Relaxed structures: P-6m2 NbN(10-10) on Fm-3m Li2Te(111)

15 cells of NbN(10-10) on 7 of Li2Te(111), with [1 -2 1 -12] along [2-31]; the film is strained by +2.5% and −2.1% in the plane and +0.0% along its normal. The learned potential PET-MAD placed the film on the substrate, for up to three pairs of terminations. DFT then relaxed up to 6 Å on each side of the interface, with the rest of the substrate held and the rest of the film rigid, and the same atoms of each slab alone.

The interface (70 Li, 75 N, 75 Nb and 35 Te atoms), relaxed in r2SCAN+rVV10:
255
Lattice="-2.2925 11.9119 0 -9.1698 -7.9413 0 0 0 43.2" pbc="T T F"
Li -9.163 -2.644 6.756
Li -4.578 -2.644 6.756
Li -6.871 1.326 6.756
Li -2.286 1.327 6.756
Li -9.163 5.297 6.756
Li -4.578 5.297 6.756
Li -2.286 9.268 6.756
Te -9.165 -5.293 7.424
Te -6.872 -1.322 7.424
Te -2.288 -1.322 7.424
Te -9.165 2.649 7.424
Te -4.58 2.649 7.424
Te -6.872 6.619 7.424
Te -2.288 6.619 7.424
Li -6.87 -3.966 8.39
Li -9.162 0.005 8.39
Li -4.577 0.005 8.39
Li -11.455 3.975 8.39
Li -6.87 3.975 8.39
Li -2.285 3.975 8.39
Li -4.577 7.946 8.39
Li -9.171 -5.295 10.236
Li -6.878 -1.324 10.236
Li -2.293 -1.324 10.236
Li -9.171 2.646 10.236
Li -4.586 2.646 10.236
Li -6.878 6.617 10.236
Li -2.293 6.617 10.236
Te -6.877 -3.971 11.173
Te -9.17 0 11.173
Te -4.585 0 11.173
Te 0 0 11.173
Te -6.877 3.971 11.173
Te -2.292 3.971 11.173
Te -4.585 7.941 11.173
Li -9.17 -2.647 12.109
Li -4.585 -2.647 12.109
Li -6.877 1.323 12.109
Li -2.292 1.323 12.109
Li -9.17 5.294 12.109
Li -4.585 5.294 12.109
Li -2.292 9.265 12.109
Li -6.877 -3.971 13.981
Li -9.17 0 13.981
Li -4.585 0 13.981
Li 0 0 13.981
Li -6.877 3.971 13.981
Li -2.292 3.971 13.981
Li -4.585 7.941 13.981
Te -9.17 -2.647 14.917
Te -4.585 -2.647 14.917
Te -6.877 1.323 14.917
Te -2.292 1.323 14.917
Te -9.17 5.294 14.917
Te -4.585 5.294 14.917
Te -2.292 9.265 14.917
Li -9.17 -5.294 15.853
Li -6.877 -1.324 15.853
Li -2.292 -1.324 15.853
Li -9.17 2.647 15.853
Li -4.585 2.647 15.853
Li -6.877 6.618 15.853
Li -2.292 6.618 15.853
Li -9.17 -2.647 17.724
Li -4.585 -2.647 17.724
Li -6.877 1.323 17.724
Li -2.292 1.323 17.724
Li -9.17 5.294 17.724
Li -4.585 5.294 17.724
Li -2.292 9.265 17.724
Te -9.18 -5.312 18.632
Te -4.585 2.645 18.598
Te -6.881 6.619 18.596
Te -2.29 6.615 18.619
Te -6.871 -1.315 18.657
Te -2.279 -1.316 18.672
Te -9.183 2.638 18.678
Li -6.899 -3.975 19.53
Li -6.89 3.964 19.527
Li -9.171 -0.009 19.595
Li -4.564 -0.001 19.613
Li -2.286 3.965 19.564
Li -4.588 7.944 19.553
Li -11.451 3.96 19.669
Li -4.532 2.661 21.318
Li -9.219 -5.319 21.446
Li -6.9 6.597 21.352
Li -2.352 6.551 21.399
Li -6.864 -1.285 21.517
Li -2.208 -1.337 21.571
Li -9.188 2.563 21.616
Te -6.926 -4.033 22.264
Te -6.873 3.988 22.267
Te -2.332 3.99 22.332
Te -4.638 7.875 22.3
Te -9.223 -0.132 22.378
Te -4.508 -0.006 22.403
Te -9.14 -7.888 22.512
Li -4.756 -2.894 23.387
Li -9.095 -2.827 23.442
Li -4.804 5.344 23.445
Li -2.379 1.547 23.481
Li -8.915 5.425 23.461
Li -5.962 1.915 23.624
Li -2.342 8.663 23.555
N -8.309 5.637 25.544
N -8.888 -5.993 25.628
N -5.785 -3.332 25.586
N -8.771 -3.066 25.552
N -2.612 2.161 25.566
N -5.544 2.435 25.564
N -8.445 2.716 25.641
N -2.49 5.133 25.641
N -5.344 5.381 25.55
N -2.329 8.052 25.579
N -2.772 -0.722 25.657
N -5.709 -0.449 25.677
N -8.567 -0.183 25.686
N -5.252 8.309 25.664
N -2.167 10.904 25.674
Nb -7.369 -4.682 26.191
Nb -7.212 -1.756 26.241
Nb -10.128 -1.501 26.24
Nb -1.241 0.601 26.243
Nb -4.152 0.858 26.224
Nb -1.099 3.52 26.215
Nb -3.996 3.788 26.221
Nb -6.912 4.045 26.179
Nb -9.816 4.31 26.246
Nb -3.848 6.706 26.237
Nb -6.753 6.978 26.228
Nb -4.306 -2.032 26.29
Nb -7.068 1.127 26.291
Nb -9.957 1.415 26.256
Nb -3.714 9.622 26.269
N -6.831 5.506 27.948
N -7.438 -6.137 27.972
N -4.39 -3.495 28.002
N -7.292 -3.229 27.96
N -1.329 -0.841 28.007
N -4.233 -0.575 28.005
N -7.136 -0.317 28.019
N -10.048 -0.05 27.992
N -1.176 2.071 27.977
N -4.078 2.332 27.962
N -6.981 2.601 27.982
N -9.883 2.864 28.002
N -1.023 4.979 27.975
N -3.932 5.242 27.977
N -3.773 8.153 27.992
Nb -8.967 -7.459 28.838
Nb -5.918 -4.816 28.823
Nb -8.816 -4.549 28.821
Nb -5.767 -1.905 28.845
Nb -8.669 -1.641 28.837
Nb -2.703 0.747 28.836
Nb -5.603 1.011 28.843
Nb -8.513 1.275 28.848
Nb -2.553 3.656 28.825
Nb -5.457 3.922 28.818
Nb -8.353 4.188 28.826
Nb -2.402 6.566 28.835
Nb -5.307 6.83 28.831
Nb -2.246 9.479 28.846
Nb -2.857 -2.168 28.852
N -8.894 -6.006 30.544
N -5.837 -3.359 30.544
N -8.741 -3.094 30.544
N -2.781 -0.712 30.544
N -5.685 -0.447 30.544
N -8.588 -0.182 30.544
N -2.628 2.2 30.544
N -5.532 2.465 30.544
N -8.435 2.73 30.544
N -2.475 5.112 30.544
N -5.379 5.377 30.544
N -8.283 5.641 30.544
N -2.322 8.024 30.544
N -5.226 8.289 30.544
N -2.17 10.936 30.544
Nb -7.366 -4.682 31.399
Nb -4.309 -2.035 31.399
Nb -7.213 -1.77 31.399
Nb -10.117 -1.506 31.399
Nb -1.253 0.612 31.399
Nb -4.157 0.877 31.399
Nb -7.06 1.141 31.399
Nb -9.964 1.406 31.399
Nb -1.1 3.524 31.399
Nb -4.004 3.789 31.399
Nb -6.907 4.053 31.399
Nb -9.811 4.318 31.399
Nb -3.851 6.7 31.399
Nb -6.755 6.965 31.399
Nb -3.698 9.612 31.399
N -7.44 -6.135 33.098
N -4.384 -3.487 33.098
N -7.287 -3.223 33.098
N -1.327 -0.84 33.098
N -4.231 -0.576 33.098
N -7.135 -0.311 33.098
N -10.038 -0.046 33.098
N -1.174 2.071 33.098
N -4.078 2.336 33.098
N -6.982 2.601 33.098
N -9.886 2.866 33.098
N -1.021 4.983 33.098
N -3.925 5.248 33.098
N -6.829 5.513 33.098
N -3.772 8.16 33.098
Nb -8.968 -7.46 33.963
Nb -5.911 -4.813 33.963
Nb -8.815 -4.548 33.963
Nb -2.855 -2.166 33.963
Nb -5.758 -1.901 33.963
Nb -8.662 -1.636 33.963
Nb -2.702 0.746 33.963
Nb -5.606 1.011 33.963
Nb -8.509 1.276 33.963
Nb -2.549 3.658 33.963
Nb -5.453 3.923 33.963
Nb -8.357 4.187 33.963
Nb -2.396 6.57 33.963
Nb -5.3 6.835 33.963
Nb -2.243 9.482 33.963
N -8.889 -6.003 35.644
N -5.833 -3.356 35.644
N -8.736 -3.091 35.644
N -2.776 -0.709 35.644
N -5.68 -0.444 35.644
N -8.584 -0.179 35.644
N -2.623 2.203 35.644
N -5.527 2.468 35.644
N -8.431 2.733 35.644
N -2.47 5.115 35.644
N -5.374 5.38 35.644
N -8.278 5.644 35.644
N -2.318 8.027 35.644
N -5.221 8.292 35.644
N -2.165 10.939 35.644
Nb -7.363 -4.681 36.491
Nb -4.307 -2.033 36.491
Nb -7.21 -1.769 36.491
Nb -10.114 -1.504 36.491
Nb -1.25 0.614 36.491
Nb -4.154 0.878 36.491
Nb -7.058 1.143 36.491
Nb -9.961 1.408 36.491
Nb -1.097 3.526 36.491
Nb -4.001 3.79 36.491
Nb -6.905 4.055 36.491
Nb -9.808 4.32 36.491
Nb -3.848 6.702 36.491
Nb -6.752 6.967 36.491
Nb -3.695 9.614 36.491

The strained slab of P-6m2 NbN(10-10) alone (75 N and 75 Nb atoms), relaxed in r2SCAN+rVV10:
150
Lattice="-2.2925 11.9119 0 -9.1698 -7.9413 0 0 0 24" pbc="T T F"
N -8.895 -6.016 6.565
N -5.838 -3.369 6.565
N -8.742 -3.104 6.566
N -2.782 -0.722 6.566
N -5.685 -0.457 6.565
N -8.589 -0.193 6.565
N -2.629 2.19 6.565
N -5.532 2.455 6.565
N -8.436 2.719 6.566
N -2.476 5.102 6.565
N -5.379 5.367 6.565
N -8.283 5.631 6.566
N -2.323 8.013 6.565
N -5.227 8.278 6.566
N -2.17 10.926 6.565
Nb -7.366 -4.691 7.17
Nb -4.309 -2.045 7.17
Nb -7.213 -1.78 7.17
Nb -10.117 -1.515 7.17
Nb -1.253 0.603 7.17
Nb -4.157 0.867 7.17
Nb -7.06 1.132 7.17
Nb -9.964 1.397 7.17
Nb -1.1 3.514 7.17
Nb -4.004 3.779 7.17
Nb -6.907 4.044 7.17
Nb -9.811 4.309 7.17
Nb -3.851 6.691 7.17
Nb -6.755 6.956 7.17
Nb -3.698 9.603 7.17
N -7.442 -6.149 8.933
N -4.386 -3.501 8.933
N -7.289 -3.237 8.933
N -1.329 -0.854 8.933
N -4.233 -0.59 8.933
N -7.136 -0.325 8.933
N -10.04 -0.06 8.933
N -1.176 2.058 8.933
N -4.08 2.322 8.933
N -6.984 2.587 8.933
N -9.887 2.852 8.933
N -1.023 4.969 8.933
N -3.927 5.234 8.932
N -6.831 5.499 8.933
N -3.774 8.146 8.933
Nb -8.97 -7.472 9.783
Nb -5.914 -4.825 9.783
Nb -8.818 -4.56 9.783
Nb -2.857 -2.178 9.783
Nb -5.761 -1.913 9.783
Nb -8.665 -1.648 9.783
Nb -2.704 0.734 9.783
Nb -5.608 0.999 9.783
Nb -8.512 1.264 9.783
Nb -2.552 3.646 9.783
Nb -5.455 3.911 9.783
Nb -8.359 4.175 9.783
Nb -2.399 6.558 9.783
Nb -5.303 6.822 9.783
Nb -2.246 9.47 9.783
N -8.893 -6.016 11.494
N -5.837 -3.369 11.494
N -8.74 -3.104 11.494
N -2.78 -0.722 11.494
N -5.684 -0.457 11.494
N -8.588 -0.193 11.494
N -2.627 2.19 11.494
N -5.531 2.454 11.494
N -8.435 2.719 11.494
N -2.474 5.102 11.494
N -5.378 5.366 11.494
N -8.282 5.631 11.494
N -2.321 8.013 11.494
N -5.225 8.278 11.494
N -2.169 10.925 11.494
Nb -7.365 -4.693 12.35
Nb -4.308 -2.045 12.35
Nb -7.212 -1.781 12.35
Nb -10.116 -1.516 12.35
Nb -1.252 0.602 12.35
Nb -4.156 0.866 12.35
Nb -7.059 1.131 12.35
Nb -9.963 1.396 12.35
Nb -1.099 3.513 12.35
Nb -4.003 3.778 12.35
Nb -6.907 4.043 12.35
Nb -9.81 4.307 12.35
Nb -3.85 6.69 12.35
Nb -6.754 6.955 12.35
Nb -3.697 9.602 12.35
N -7.439 -6.145 14.048
N -4.383 -3.498 14.048
N -7.287 -3.233 14.048
N -1.326 -0.851 14.048
N -4.23 -0.586 14.048
N -7.134 -0.321 14.048
N -10.037 -0.057 14.048
N -1.173 2.061 14.048
N -4.077 2.326 14.048
N -6.981 2.59 14.048
N -9.885 2.855 14.048
N -1.02 4.973 14.048
N -3.924 5.237 14.048
N -6.828 5.502 14.048
N -3.772 8.149 14.048
Nb -8.967 -7.47 14.914
Nb -5.91 -4.823 14.914
Nb -8.814 -4.559 14.914
Nb -2.854 -2.176 14.914
Nb -5.758 -1.911 14.914
Nb -8.661 -1.647 14.914
Nb -2.701 0.736 14.914
Nb -5.605 1 14.914
Nb -8.509 1.265 14.914
Nb -2.548 3.648 14.914
Nb -5.452 3.912 14.914
Nb -8.356 4.177 14.914
Nb -2.395 6.559 14.914
Nb -5.299 6.824 14.914
Nb -2.243 9.471 14.914
N -8.888 -6.013 16.594
N -5.832 -3.366 16.594
N -8.736 -3.101 16.594
N -2.775 -0.719 16.594
N -5.679 -0.454 16.594
N -8.583 -0.19 16.594
N -2.622 2.193 16.594
N -5.526 2.457 16.594
N -8.43 2.722 16.594
N -2.47 5.105 16.594
N -5.373 5.369 16.594
N -8.277 5.634 16.594
N -2.317 8.016 16.594
N -5.22 8.281 16.594
N -2.164 10.928 16.594
Nb -7.362 -4.691 17.441
Nb -4.306 -2.044 17.441
Nb -7.209 -1.779 17.441
Nb -10.113 -1.515 17.441
Nb -1.249 0.603 17.441
Nb -4.153 0.868 17.441
Nb -7.057 1.133 17.441
Nb -9.96 1.397 17.441
Nb -1.096 3.515 17.441
Nb -4 3.78 17.441
Nb -6.904 4.044 17.441
Nb -9.807 4.309 17.441
Nb -3.847 6.692 17.441
Nb -6.751 6.956 17.441
Nb -3.694 9.603 17.441
